Relaxed structures from a DFT study of an adlayer of Cp on Co/Si-terminated CoSi(100)

They can include metastable forms and reference structures, such as a clean host or a free molecule. Learned potentials proposed many of the starting structures, and made any amorphous part.

A slab (C30Co64H30Si64), relaxed in rev-vdW-DF2 with the first 64 atoms held:
188
Lattice="12.4992 0 0 0 12.4992 0 0 0 25" pbc="T T F"
Co 0 2.219 6
Co 6.25 2.219 6
Co 3.125 5.344 6
Co 9.374 5.344 6
Co 0 8.469 6
Co 6.25 8.469 6
Co 3.125 11.594 6
Co 9.374 11.594 6
Si 0.983 0 6.055
Si 7.232 0 6.055
Si 4.107 3.125 6.055
Si 10.357 3.125 6.055
Si 0.983 6.25 6.055
Si 7.232 6.25 6.055
Si 4.107 9.374 6.055
Si 10.357 9.374 6.055
Si 4.687 0.58 6.874
Si 10.937 0.58 6.874
Co 2.468 1.562 6.929
Co 8.718 1.562 6.929
Si 1.562 3.704 6.874
Si 7.812 3.704 6.874
Co 5.593 4.687 6.929
Co 11.842 4.687 6.929
Si 4.687 6.829 6.874
Si 10.937 6.829 6.874
Co 2.468 7.812 6.929
Co 8.718 7.812 6.929
Si 1.562 9.954 6.874
Si 7.812 9.954 6.874
Co 5.593 10.937 6.929
Co 11.842 10.937 6.929
Co 4.687 2.468 8.21
Co 10.937 2.468 8.21
Co 1.562 5.593 8.21
Co 7.812 5.593 8.21
Co 4.687 8.718 8.21
Co 10.937 8.718 8.21
Co 1.562 11.842 8.21
Co 7.812 11.842 8.21
Si 0.58 1.562 8.264
Si 6.829 1.562 8.264
Si 3.704 4.687 8.264
Si 9.954 4.687 8.264
Si 0.58 7.812 8.264
Si 6.829 7.812 8.264
Si 3.704 10.937 8.264
Si 9.954 10.937 8.264
Co 5.344 0 9.139
Co 11.594 0 9.139
Si 3.125 0.983 9.084
Si 9.374 0.983 9.084
Co 2.219 3.125 9.139
Co 8.469 3.125 9.139
Si 0 4.107 9.084
Si 6.25 4.107 9.084
Co 5.344 6.25 9.139
Co 11.594 6.25 9.139
Si 3.125 7.232 9.084
Si 9.374 7.232 9.084
Co 2.219 9.374 9.139
Co 8.469 9.374 9.139
Si 0 10.357 9.084
Si 6.25 10.357 9.084
Co 0.016 2.229 10.415
Co 6.279 2.22 10.41
Co 9.399 5.344 10.421
Co 3.139 5.36 10.42
Co 0.022 8.473 10.418
Co 6.265 8.488 10.42
Co 3.144 11.591 10.417
Co 9.385 11.592 10.428
Si 4.112 3.123 10.458
Si 10.364 3.118 10.491
Si 0.985 6.246 10.5
Si 7.242 6.249 10.47
Si 4.113 9.385 10.493
Si 10.358 9.381 10.483
Si 0.979 12.479 10.491
Si 7.234 12.477 10.504
Si 4.704 0.55 11.316
Si 10.941 0.56 11.29
Co 2.47 1.515 11.302
Si 1.573 3.699 11.29
Si 7.844 3.679 11.307
Co 5.604 4.69 11.289
Si 4.712 6.819 11.319
Si 10.977 6.804 11.319
Co 2.479 7.806 11.34
Co 8.722 7.803 11.31
Si 1.578 9.918 11.349
Co 11.854 10.898 11.332
Co 8.731 1.511 11.359
Co 11.865 4.659 11.373
Si 7.821 9.919 11.368
Co 5.585 10.923 11.38
Co 4.716 2.474 12.522
Co 10.976 2.466 12.578
Co 1.605 5.612 12.621
Co 7.852 5.616 12.58
Co 4.735 8.719 12.595
Co 10.989 8.735 12.569
Co 1.601 11.812 12.583
Co 7.821 11.791 12.613
Si 6.834 1.511 12.787
Si 0.599 1.576 12.833
Si 9.967 4.627 12.79
Si 3.739 4.677 12.79
Si 0.582 7.781 12.813
Si 6.825 7.771 12.802
Si 3.711 10.889 12.866
Si 9.951 10.91 12.896
Co 2.283 3.067 13.315
Co 11.622 12.461 13.346
Co 8.446 3.044 13.45
Si 6.334 4.018 13.378
Si 9.485 7.138 13.38
Si 3.177 0.914 13.476
Co 11.562 6.168 13.542
Si 3.249 7.154 13.459
Co 5.338 12.46 13.509
Si 9.528 0.913 13.579
Si 0.175 4.011 13.609
Co 5.343 6.093 13.579
Co 2.258 9.22 13.585
Co 8.522 9.181 13.57
Si 0.057 10.344 13.591
Si 6.301 10.326 13.688
H 10.071 4.837 15.316
H 7.258 7.585 15.303
H 0.922 7.841 15.329
C 7.474 8.654 15.295
H 4.609 4.633 15.448
C 11.13 5.085 15.352
C 1.148 8.902 15.355
C 4.369 0.051 15.461
H 8.295 0.132 15.465
C 3.181 0.953 15.505
C 9.018 0.958 15.518
H 7.563 2.717 15.474
C 12.167 4.023 15.545
C 5.015 5.631 15.643
C 6.367 9.626 15.601
C 0.058 9.914 15.557
H 4.301 11.48 15.643
C 5.505 0.858 15.696
H 2.199 0.601 15.824
C 8.523 2.317 15.812
H 11.848 3 15.768
H 5.382 9.206 15.84
C 8.677 9.215 15.8
H 11.548 9.574 15.815
H 6.505 0.492 15.888
C 3.696 2.246 15.914
C 11.653 6.289 15.874
H 9.6 8.657 15.948
C 2.35 9.455 15.859
C 5.07 2.192 15.992
H 3.264 8.891 16.033
H 3.082 3.128 16.084
H 7.182 5.166 16.134
H 11.073 7.191 16.059
H 3.033 6.587 16.152
H 5.718 3.016 16.286
C 10.148 0.766 16.419
C 0.694 4.656 16.372
C 6.277 5.724 16.375
C 4.101 6.527 16.358
C 0.686 10.961 16.365
C 0.405 5.983 16.537
C 6.98 10.585 16.522
C 2.019 10.692 16.521
H 10.74 12.355 16.46
C 8.333 10.38 16.58
H 1.584 4.158 16.749
H 0.179 11.851 16.735
C 9.319 2.863 16.801
H 1.005 6.697 17.098
H 2.722 11.304 17.079
H 6.436 11.362 17.053
C 10.32 1.905 17.173
H 9.199 3.849 17.25
H 9.039 10.977 17.153
C 6.134 6.644 17.393
C 4.782 7.141 17.384
H 11.086 2.066 17.931
H 6.914 6.961 18.086
H 4.376 7.865 18.091

A slab (C30Co64H30Si64), relaxed in rev-vdW-DF2 with the first 64 atoms held:
188
Lattice="12.4992 0 0 0 12.4992 0 0 0 25" pbc="T T F"
Co 0 2.219 6
Co 6.25 2.219 6
Co 3.125 5.344 6
Co 9.374 5.344 6
Co 0 8.469 6
Co 6.25 8.469 6
Co 3.125 11.594 6
Co 9.374 11.594 6
Si 0.983 0 6.055
Si 7.232 0 6.055
Si 4.107 3.125 6.055
Si 10.357 3.125 6.055
Si 0.983 6.25 6.055
Si 7.232 6.25 6.055
Si 4.107 9.374 6.055
Si 10.357 9.374 6.055
Si 4.687 0.58 6.874
Si 10.937 0.58 6.874
Co 2.468 1.562 6.929
Co 8.718 1.562 6.929
Si 1.562 3.704 6.874
Si 7.812 3.704 6.874
Co 5.593 4.687 6.929
Co 11.842 4.687 6.929
Si 4.687 6.829 6.874
Si 10.937 6.829 6.874
Co 2.468 7.812 6.929
Co 8.718 7.812 6.929
Si 1.562 9.954 6.874
Si 7.812 9.954 6.874
Co 5.593 10.937 6.929
Co 11.842 10.937 6.929
Co 4.687 2.468 8.21
Co 10.937 2.468 8.21
Co 1.562 5.593 8.21
Co 7.812 5.593 8.21
Co 4.687 8.718 8.21
Co 10.937 8.718 8.21
Co 1.562 11.842 8.21
Co 7.812 11.842 8.21
Si 0.58 1.562 8.264
Si 6.829 1.562 8.264
Si 3.704 4.687 8.264
Si 9.954 4.687 8.264
Si 0.58 7.812 8.264
Si 6.829 7.812 8.264
Si 3.704 10.937 8.264
Si 9.954 10.937 8.264
Co 5.344 0 9.139
Co 11.594 0 9.139
Si 3.125 0.983 9.084
Si 9.374 0.983 9.084
Co 2.219 3.125 9.139
Co 8.469 3.125 9.139
Si 0 4.107 9.084
Si 6.25 4.107 9.084
Co 5.344 6.25 9.139
Co 11.594 6.25 9.139
Si 3.125 7.232 9.084
Si 9.374 7.232 9.084
Co 2.219 9.374 9.139
Co 8.469 9.374 9.139
Si 0 10.357 9.084
Si 6.25 10.357 9.084
Co 0.012 2.211 10.411
Co 6.262 2.219 10.419
Co 3.148 5.349 10.416
Co 9.396 5.351 10.413
Co 0.018 8.49 10.418
Co 6.275 8.486 10.421
Co 3.139 11.59 10.421
Co 9.387 11.593 10.425
Si 4.113 3.111 10.486
Si 10.354 3.111 10.474
Si 7.243 6.249 10.479
Si 0.991 6.253 10.469
Si 4.117 9.39 10.484
Si 10.364 9.388 10.492
Si 0.978 12.474 10.507
Si 7.224 12.48 10.512
Si 4.692 0.547 11.341
Si 10.941 0.546 11.333
Co 2.465 1.509 11.32
Co 8.709 1.512 11.33
Si 1.572 3.692 11.268
Si 7.816 3.692 11.283
Co 5.617 4.664 11.342
Co 11.855 4.676 11.29
Si 4.732 6.818 11.303
Si 10.972 6.809 11.314
Co 2.479 7.806 11.302
Co 8.739 7.802 11.319
Si 1.571 9.92 11.364
Si 7.83 9.925 11.362
Co 5.601 10.923 11.369
Co 11.844 10.921 11.382
Co 4.694 2.451 12.57
Co 10.942 2.459 12.553
Co 1.609 5.623 12.576
Co 7.877 5.625 12.585
Co 4.753 8.744 12.58
Co 11 8.713 12.585
Co 1.59 11.799 12.62
Co 7.84 11.807 12.627
Si 0.588 1.516 12.825
Si 3.727 4.649 12.772
Si 9.988 4.654 12.795
Si 0.584 7.768 12.795
Si 6.85 7.783 12.801
Si 6.815 1.558 12.867
Si 3.708 10.892 12.855
Si 9.966 10.899 12.874
Co 2.201 3.092 13.339
Co 8.463 3.093 13.34
Si 0.105 3.997 13.386
Si 3.255 7.138 13.362
Si 9.526 7.131 13.424
Si 6.391 4.083 13.549
Co 5.33 6.169 13.485
Co 5.356 12.407 13.518
Co 11.608 12.425 13.515
Si 9.4 0.937 13.555
Si 3.154 0.951 13.577
Co 11.605 6.069 13.573
Co 2.284 9.172 13.572
Co 8.543 9.197 13.562
Si 0.075 10.301 13.69
Si 6.334 10.287 13.676
H 0.997 7.533 15.261
H 7.379 7.57 15.293
C 1.228 8.6 15.273
C 7.538 8.65 15.274
C 4.39 12.147 15.344
H 5.068 3.642 15.406
C 5.693 4.544 15.441
H 10.961 4.491 15.447
C 10.71 12.383 15.433
H 4.246 11.078 15.488
C 5.58 0.373 15.642
C 3.248 0.601 15.562
C 11.898 0.651 15.582
C 9.559 0.834 15.572
C 11.311 5.513 15.625
H 3.833 5.806 15.639
C 6.378 9.549 15.618
C 0.125 9.57 15.602
H 0.388 0.236 15.742
C 4.923 5.794 15.69
H 10.599 11.325 15.658
H 6.571 12.443 15.739
C 2.427 9.123 15.83
H 5.396 9.091 15.771
H 11.635 9.145 15.811
C 8.705 9.269 15.807
H 2.292 0.204 15.906
H 9.666 8.768 15.906
H 8.617 0.487 16.005
C 11.528 1.993 15.972
C 10.161 2.091 16.018
H 3.344 8.549 15.96
H 9.277 6.391 16.081
H 12.236 2.787 16.205
H 0.985 5.149 16.164
C 5.205 1.612 16.269
C 3.841 1.747 16.251
H 9.595 2.99 16.264
H 7.648 3.877 16.347
C 6.839 4.607 16.328
C 10.344 6.381 16.306
C 0.055 5.679 16.375
H 3.27 2.602 16.616
C 6.915 10.445 16.636
C 0.724 10.469 16.59
H 5.916 2.31 16.702
C 5.617 6.499 16.688
C 2.074 10.243 16.67
C 8.285 10.344 16.668
C 6.804 5.804 17.026
H 5.261 7.398 17.19
H 0.176 11.219 17.155
C 10.98 7.044 17.333
H 2.772 10.796 17.298
H 8.951 10.933 17.299
H 6.317 11.101 17.263
C 12.351 6.608 17.375
H 7.556 6.147 17.736
H 10.531 7.768 18.013
H 0.604 6.971 18.076

A slab (C30Co64H30Si64), relaxed in rev-vdW-DF2 with the first 64 atoms held:
188
Lattice="12.4992 0 0 0 12.4992 0 0 0 25" pbc="T T F"
Co 0 2.219 6
Co 6.25 2.219 6
Co 3.125 5.344 6
Co 9.374 5.344 6
Co 0 8.469 6
Co 6.25 8.469 6
Co 3.125 11.594 6
Co 9.374 11.594 6
Si 0.983 0 6.055
Si 7.232 0 6.055
Si 4.107 3.125 6.055
Si 10.357 3.125 6.055
Si 0.983 6.25 6.055
Si 7.232 6.25 6.055
Si 4.107 9.374 6.055
Si 10.357 9.374 6.055
Si 4.687 0.58 6.874
Si 10.937 0.58 6.874
Co 2.468 1.562 6.929
Co 8.718 1.562 6.929
Si 1.562 3.704 6.874
Si 7.812 3.704 6.874
Co 5.593 4.687 6.929
Co 11.842 4.687 6.929
Si 4.687 6.829 6.874
Si 10.937 6.829 6.874
Co 2.468 7.812 6.929
Co 8.718 7.812 6.929
Si 1.562 9.954 6.874
Si 7.812 9.954 6.874
Co 5.593 10.937 6.929
Co 11.842 10.937 6.929
Co 4.687 2.468 8.21
Co 10.937 2.468 8.21
Co 1.562 5.593 8.21
Co 7.812 5.593 8.21
Co 4.687 8.718 8.21
Co 10.937 8.718 8.21
Co 1.562 11.842 8.21
Co 7.812 11.842 8.21
Si 0.58 1.562 8.264
Si 6.829 1.562 8.264
Si 3.704 4.687 8.264
Si 9.954 4.687 8.264
Si 0.58 7.812 8.264
Si 6.829 7.812 8.264
Si 3.704 10.937 8.264
Si 9.954 10.937 8.264
Co 5.344 0 9.139
Co 11.594 0 9.139
Si 3.125 0.983 9.084
Si 9.374 0.983 9.084
Co 2.219 3.125 9.139
Co 8.469 3.125 9.139
Si 0 4.107 9.084
Si 6.25 4.107 9.084
Co 5.344 6.25 9.139
Co 11.594 6.25 9.139
Si 3.125 7.232 9.084
Si 9.374 7.232 9.084
Co 2.219 9.374 9.139
Co 8.469 9.374 9.139
Si 0 10.357 9.084
Si 6.25 10.357 9.084
Co 0.019 2.217 10.418
Co 6.266 2.231 10.422
Co 3.142 5.344 10.417
Co 9.397 5.348 10.424
Co 0.018 8.473 10.418
Co 6.269 8.476 10.419
Co 3.141 11.606 10.416
Co 9.389 11.596 10.423
Si 7.239 0 10.481
Si 4.11 3.13 10.482
Si 10.366 3.12 10.482
Si 0.982 6.231 10.496
Si 7.238 6.256 10.473
Si 4.109 9.372 10.484
Si 10.358 9.371 10.492
Si 0.982 12.494 10.493
Si 4.716 0.569 11.312
Si 10.949 0.551 11.33
Co 2.477 1.552 11.332
Co 8.728 1.562 11.32
Si 7.835 3.687 11.317
Co 11.866 4.645 11.327
Co 5.586 4.68 11.339
Si 4.701 6.793 11.335
Si 10.951 6.816 11.29
Co 2.474 7.763 11.319
Si 7.825 9.929 11.329
Si 1.572 9.952 11.282
Co 5.599 10.932 11.319
Si 1.578 3.664 11.35
Co 8.728 7.779 11.353
Co 11.858 10.906 11.356
Co 4.736 2.481 12.59
Co 10.979 2.483 12.583
Co 1.603 5.555 12.59
Co 7.838 5.589 12.554
Co 4.714 8.696 12.564
Co 10.965 8.714 12.581
Co 1.612 11.865 12.606
Co 7.847 11.864 12.588
Si 0.571 1.526 12.802
Si 6.859 1.52 12.822
Si 9.963 4.669 12.812
Si 0.595 7.822 12.848
Si 6.823 7.76 12.801
Si 9.947 10.886 12.793
Si 3.7 4.638 12.853
Si 3.755 10.917 12.86
Co 2.251 9.34 13.317
Si 3.247 0.885 13.431
Co 11.62 6.203 13.352
Si 9.451 0.941 13.466
Co 8.468 3.009 13.543
Si 6.36 4.023 13.452
Si 3.164 7.176 13.521
Co 8.44 9.293 13.474
Si 6.32 10.303 13.47
Co 5.363 12.386 13.527
Co 11.554 12.412 13.501
Co 2.263 2.945 13.592
Si 0.064 4.081 13.603
Co 5.388 6.102 13.558
Si 9.522 7.151 13.578
Si 0.155 10.296 13.568
H 0.952 1.532 15.357
C 1.172 2.598 15.38
C 4.337 6.046 15.418
H 8.175 6.369 15.425
H 7.697 9.031 15.366
H 5.801 1.235 15.45
H 9.224 4.226 15.491
C 3.259 7.09 15.498
C 8.967 7.119 15.518
H 11.536 9.374 15.519
C 12.101 10.311 15.521
C 5.527 0.174 15.558
C 8.629 3.31 15.613
C 0.078 3.613 15.559
H 4.137 4.988 15.559
H 10.295 11.686 15.572
C 5.568 6.681 15.703
C 8.605 8.533 15.742
C 11.377 11.599 15.654
H 11.567 3.276 15.815
H 7.604 11.811 15.828
H 10.296 1.812 15.943
C 2.354 3.148 15.929
H 2.272 6.829 15.888
H 6.469 6.156 16.004
C 3.951 8.293 15.97
H 3.279 2.6 16.107
C 5.293 8.055 16.053
H 3.49 9.267 16.128
C 6.561 11.8 16.137
H 3.365 0.384 16.214
C 9.294 2.14 16.201
H 6.637 4.215 16.242
C 0.79 10.442 16.333
C 7.367 3.415 16.354
C 0.683 4.66 16.383
H 6.033 8.788 16.354
H 1.542 9.664 16.449
C 4.329 12.393 16.353
C 10.052 6.851 16.454
C 12.165 12.42 16.473
C 2.007 4.383 16.586
H 10.518 5.877 16.585
H 0.16 5.55 16.731
C 9.447 9.044 16.711
H 11.891 0.914 16.824
C 0.841 11.719 16.862
H 9.442 10.066 17.086
C 8.476 1.587 17.162
H 2.697 4.99 17.168
C 10.335 8.006 17.15
C 6.012 11.082 17.175
C 7.278 2.376 17.251
C 4.62 11.44 17.298
H 1.638 12.128 17.482
H 8.685 0.696 17.753
H 6.534 10.367 17.811
H 6.438 2.165 17.913
H 11.104 8.124 17.913
H 3.929 11.018 18.029

A slab (C35Co64H35Si64), relaxed in rev-vdW-DF2 with the first 64 atoms held:
198
Lattice="12.4992 0 0 0 12.4992 0 0 0 25" pbc="T T F"
Co 0 2.219 6
Co 6.25 2.219 6
Co 3.125 5.344 6
Co 9.374 5.344 6
Co 0 8.469 6
Co 6.25 8.469 6
Co 3.125 11.594 6
Co 9.374 11.594 6
Si 0.983 0 6.055
Si 7.232 0 6.055
Si 4.107 3.125 6.055
Si 10.357 3.125 6.055
Si 0.983 6.25 6.055
Si 7.232 6.25 6.055
Si 4.107 9.374 6.055
Si 10.357 9.374 6.055
Si 4.687 0.58 6.874
Si 10.937 0.58 6.874
Co 2.468 1.562 6.929
Co 8.718 1.562 6.929
Si 1.562 3.704 6.874
Si 7.812 3.704 6.874
Co 5.593 4.687 6.929
Co 11.842 4.687 6.929
Si 4.687 6.829 6.874
Si 10.937 6.829 6.874
Co 2.468 7.812 6.929
Co 8.718 7.812 6.929
Si 1.562 9.954 6.874
Si 7.812 9.954 6.874
Co 5.593 10.937 6.929
Co 11.842 10.937 6.929
Co 4.687 2.468 8.21
Co 10.937 2.468 8.21
Co 1.562 5.593 8.21
Co 7.812 5.593 8.21
Co 4.687 8.718 8.21
Co 10.937 8.718 8.21
Co 1.562 11.842 8.21
Co 7.812 11.842 8.21
Si 0.58 1.562 8.264
Si 6.829 1.562 8.264
Si 3.704 4.687 8.264
Si 9.954 4.687 8.264
Si 0.58 7.812 8.264
Si 6.829 7.812 8.264
Si 3.704 10.937 8.264
Si 9.954 10.937 8.264
Co 5.344 0 9.139
Co 11.594 0 9.139
Si 3.125 0.983 9.084
Si 9.374 0.983 9.084
Co 2.219 3.125 9.139
Co 8.469 3.125 9.139
Si 0 4.107 9.084
Si 6.25 4.107 9.084
Co 5.344 6.25 9.139
Co 11.594 6.25 9.139
Si 3.125 7.232 9.084
Si 9.374 7.232 9.084
Co 2.219 9.374 9.139
Co 8.469 9.374 9.139
Si 0 10.357 9.084
Si 6.25 10.357 9.084
Co 0.02 2.213 10.415
Co 6.266 2.231 10.422
Co 9.398 5.345 10.428
Co 3.147 5.356 10.425
Co 0.015 8.472 10.425
Co 6.262 8.467 10.421
Co 3.144 11.59 10.415
Co 9.387 11.587 10.424
Si 4.11 3.142 10.48
Si 10.364 3.126 10.478
Si 0.987 6.232 10.501
Si 7.243 6.247 10.482
Si 4.111 9.37 10.484
Si 10.358 9.365 10.495
Si 0.988 12.492 10.474
Si 7.237 12.498 10.472
Si 4.711 0.57 11.302
Si 10.955 0.55 11.305
Co 2.474 1.546 11.318
Co 8.719 1.568 11.301
Si 1.582 3.675 11.341
Si 7.837 3.691 11.321
Co 11.861 4.639 11.329
Co 5.596 4.684 11.339
Si 4.705 6.803 11.325
Si 10.943 6.809 11.298
Si 1.586 9.938 11.317
Si 7.818 9.924 11.325
Co 5.599 10.936 11.317
Co 11.852 10.923 11.347
Co 2.47 7.798 11.361
Co 8.733 7.785 11.366
Co 10.967 2.448 12.569
Co 4.731 2.484 12.574
Co 1.603 5.562 12.608
Co 7.847 5.583 12.578
Co 4.709 8.709 12.591
Co 10.969 8.726 12.612
Co 1.597 11.853 12.58
Co 7.83 11.857 12.585
Si 0.558 1.524 12.78
Si 6.847 1.521 12.813
Si 0.586 7.798 12.794
Si 6.815 7.754 12.761
Si 3.719 10.889 12.803
Si 9.935 10.86 12.788
Si 3.726 4.641 12.922
Si 9.956 4.66 12.85
Si 3.242 0.881 13.412
Si 9.416 0.895 13.385
Co 11.609 6.19 13.361
Co 2.276 2.956 13.52
Si 6.359 4.019 13.46
Si 3.207 7.147 13.502
Co 8.406 9.303 13.514
Si 0.091 10.3 13.486
Si 6.301 10.303 13.456
Co 5.317 12.393 13.518
Co 8.493 2.97 13.601
Si 0.043 4.039 13.601
Co 5.354 6.113 13.585
Si 9.511 7.161 13.604
Co 2.218 9.332 13.578
Co 11.521 12.39 13.596
C 2.484 8.05 15.211
C 1.372 2.632 15.345
H 6.649 6.258 15.294
C 12.038 11.289 15.324
H 5.86 1.335 15.374
H 1.339 1.548 15.431
H 10.003 2.266 15.441
H 7.057 8.487 15.539
H 11.9 10.2 15.529
C 5.407 0.351 15.557
C 9.075 2.825 15.612
C 0.127 3.432 15.553
H 0.648 6.824 15.639
C 8.979 7.299 15.566
H 3.345 7.415 15.607
C 8.141 8.523 15.583
H 3.804 9.863 15.644
H 9.825 11.64 15.592
C 2.462 3.45 15.732
C 5.622 6.128 15.671
H 8.497 6.323 15.713
C 2.816 9.409 15.723
H 7.263 11.592 15.684
C 10.826 12.054 15.691
H 11.693 2.927 15.814
H 9.998 4.871 15.786
H 3.493 3.131 15.865
C 1.235 7.693 15.907
H 1.683 11.784 15.882
H 5.735 3.913 16.147
C 6.265 11.779 16.067
C 0.628 11.929 16.087
C 9.269 4.161 16.174
C 0.562 4.601 16.295
C 1.933 4.659 16.31
H 5.204 8.269 16.311
C 8.841 9.485 16.322
C 4.244 0.346 16.448
H 3.441 1.082 16.433
H 7.803 1.138 16.443
C 10.144 7.618 16.37
C 8.122 2.174 16.517
C 5.41 4.908 16.453
C 5.12 7.205 16.524
H 10.971 6.935 16.552
H 8.456 10.457 16.615
C 11.184 0.437 16.742
H 12.374 5.336 16.71
H 2.541 5.462 16.718
C 10.067 8.932 16.783
C 1.974 9.629 16.829
C 0.995 8.601 16.906
C 0.075 0.359 16.96
C 5.645 11.166 17.14
H 10.479 1.048 17.306
C 8.47 4.304 17.284
H 10.796 9.474 17.382
C 4.404 11.85 17.385
C 7.763 3.062 17.499
H 0.638 0.992 17.646
C 4.808 5.227 17.643
H 0.185 8.56 17.631
H 2.113 10.411 17.567
C 4.626 6.66 17.69
H 6.027 10.321 17.713
H 8.376 5.194 17.907
H 3.726 11.63 18.208
H 7.058 2.875 18.308
H 4.513 4.529 18.426
H 4.189 7.215 18.521

A slab (C35Co64H35Si64), relaxed in rev-vdW-DF2 with the first 64 atoms held:
198
Lattice="12.4992 0 0 0 12.4992 0 0 0 25" pbc="T T F"
Co 0 2.219 6
Co 6.25 2.219 6
Co 3.125 5.344 6
Co 9.374 5.344 6
Co 0 8.469 6
Co 6.25 8.469 6
Co 3.125 11.594 6
Co 9.374 11.594 6
Si 0.983 0 6.055
Si 7.232 0 6.055
Si 4.107 3.125 6.055
Si 10.357 3.125 6.055
Si 0.983 6.25 6.055
Si 7.232 6.25 6.055
Si 4.107 9.374 6.055
Si 10.357 9.374 6.055
Si 4.687 0.58 6.874
Si 10.937 0.58 6.874
Co 2.468 1.562 6.929
Co 8.718 1.562 6.929
Si 1.562 3.704 6.874
Si 7.812 3.704 6.874
Co 5.593 4.687 6.929
Co 11.842 4.687 6.929
Si 4.687 6.829 6.874
Si 10.937 6.829 6.874
Co 2.468 7.812 6.929
Co 8.718 7.812 6.929
Si 1.562 9.954 6.874
Si 7.812 9.954 6.874
Co 5.593 10.937 6.929
Co 11.842 10.937 6.929
Co 4.687 2.468 8.21
Co 10.937 2.468 8.21
Co 1.562 5.593 8.21
Co 7.812 5.593 8.21
Co 4.687 8.718 8.21
Co 10.937 8.718 8.21
Co 1.562 11.842 8.21
Co 7.812 11.842 8.21
Si 0.58 1.562 8.264
Si 6.829 1.562 8.264
Si 3.704 4.687 8.264
Si 9.954 4.687 8.264
Si 0.58 7.812 8.264
Si 6.829 7.812 8.264
Si 3.704 10.937 8.264
Si 9.954 10.937 8.264
Co 5.344 0 9.139
Co 11.594 0 9.139
Si 3.125 0.983 9.084
Si 9.374 0.983 9.084
Co 2.219 3.125 9.139
Co 8.469 3.125 9.139
Si 0 4.107 9.084
Si 6.25 4.107 9.084
Co 5.344 6.25 9.139
Co 11.594 6.25 9.139
Si 3.125 7.232 9.084
Si 9.374 7.232 9.084
Co 2.219 9.374 9.139
Co 8.469 9.374 9.139
Si 0 10.357 9.084
Si 6.25 10.357 9.084
Co 0.001 2.218 10.422
Co 6.285 2.218 10.415
Co 9.386 5.347 10.424
Co 3.14 5.356 10.399
Co 0.017 8.476 10.412
Co 6.26 8.482 10.423
Co 3.153 11.584 10.415
Co 9.385 11.609 10.423
Si 4.127 3.114 10.462
Si 10.347 3.112 10.502
Si 0.976 6.247 10.478
Si 7.238 6.242 10.493
Si 4.111 9.368 10.504
Si 10.354 9.375 10.485
Si 0.985 12.485 10.475
Si 7.235 12.49 10.509
Si 4.72 0.548 11.326
Si 10.945 0.552 11.339
Co 2.483 1.531 11.267
Si 1.556 3.682 11.272
Si 7.83 3.676 11.345
Co 5.627 4.646 11.317
Si 4.709 6.812 11.31
Si 10.942 6.788 11.335
Co 8.734 7.775 11.338
Si 1.591 9.916 11.33
Si 7.828 9.947 11.312
Co 11.854 10.927 11.314
Co 8.725 1.528 11.374
Co 11.846 4.64 11.355
Co 2.476 7.772 11.358
Co 5.609 10.909 11.387
Co 4.756 2.489 12.55
Co 1.59 5.569 12.549
Co 10.949 2.44 12.593
Co 7.854 5.613 12.598
Co 4.699 8.705 12.606
Co 10.984 8.726 12.562
Co 1.625 11.851 12.568
Co 7.85 11.855 12.624
Si 3.704 4.697 12.681
Si 6.839 1.519 12.833
Si 0.592 1.571 12.795
Si 9.946 4.653 12.809
Si 0.578 7.747 12.772
Si 6.817 7.802 12.801
Si 3.717 10.864 12.81
Si 9.984 10.96 12.86
Co 2.261 3.063 13.342
Si 3.202 0.957 13.379
Co 5.368 6.137 13.407
Co 8.522 9.311 13.387
Si 0.092 10.28 13.432
Co 8.462 3.052 13.527
Co 11.575 6.151 13.473
Co 2.17 9.265 13.545
Co 11.724 12.364 13.509
Si 0.163 4.038 13.597
Si 6.341 4.073 13.612
Si 3.263 7.117 13.608
Si 9.473 7.225 13.597
Si 6.416 10.291 13.646
Co 5.272 12.447 13.553
Si 9.516 0.917 13.691
H 8.574 9.407 15.01
H 3.443 3.589 15.138
H 5.016 5.833 15.07
H 0.577 7.877 15.211
C 5.411 4.748 15.326
C 1.644 8.093 15.285
C 8.935 8.264 15.254
H 3.683 11.132 15.255
C 4.742 11.384 15.325
H 11.579 1.057 15.431
H 6.941 2.048 15.4
C 8.027 2.186 15.365
H 11.385 3.205 15.433
C 12.168 0.13 15.498
C 12.107 4.026 15.521
C 2.63 6.989 15.5
C 5.775 10.315 15.537
H 10.542 5.691 15.558
H 2.282 5.96 15.618
C 8.898 0.993 15.672
H 1.71 1.094 15.732
H 6.883 7.456 15.743
H 5.435 9.288 15.705
H 8.445 0.002 15.769
C 4.279 3.894 15.774
C 11.557 5.372 15.805
H 11.035 8.882 15.856
C 2.166 9.246 15.908
C 5.199 0.046 15.99
C 8.657 3.295 16
H 8.309 4.319 15.968
H 1.626 10.176 16.044
C 0.997 0.348 16.082
H 4.632 0.968 16.117
C 7.883 7.684 16.107
C 10.084 8.458 16.169
H 10.578 11.158 16.181
C 11.584 11.553 16.31
H 1.332 2.967 16.522
C 0.713 3.858 16.453
C 3.589 7.53 16.459
C 6.708 10.892 16.504
C 6.202 4.92 16.569
H 7.066 5.566 16.646
C 9.797 1.454 16.711
C 3.326 8.862 16.667
C 6.369 12.202 16.747
C 9.688 2.827 16.848
C 12.336 5.937 16.806
H 4.413 6.961 16.894
H 7.565 10.36 16.92
C 4.444 3.557 17.086
C 0.848 5.008 17.199
H 12.191 6.922 17.243
C 1.155 12.024 17.169
H 10.455 0.819 17.298
H 3.896 9.533 17.308
C 12.471 11.201 17.299
H 6.904 0.391 17.401
C 8.365 7.55 17.382
C 9.724 8.036 17.42
H 10.287 3.45 17.511
C 5.636 4.201 17.583
H 3.779 2.917 17.669
H 2.033 11.971 17.813
H 1.613 5.195 17.952
H 12.325 10.421 18.046
H 7.822 7.141 18.235
H 10.358 8.041 18.307
H 6.021 4.125 18.6
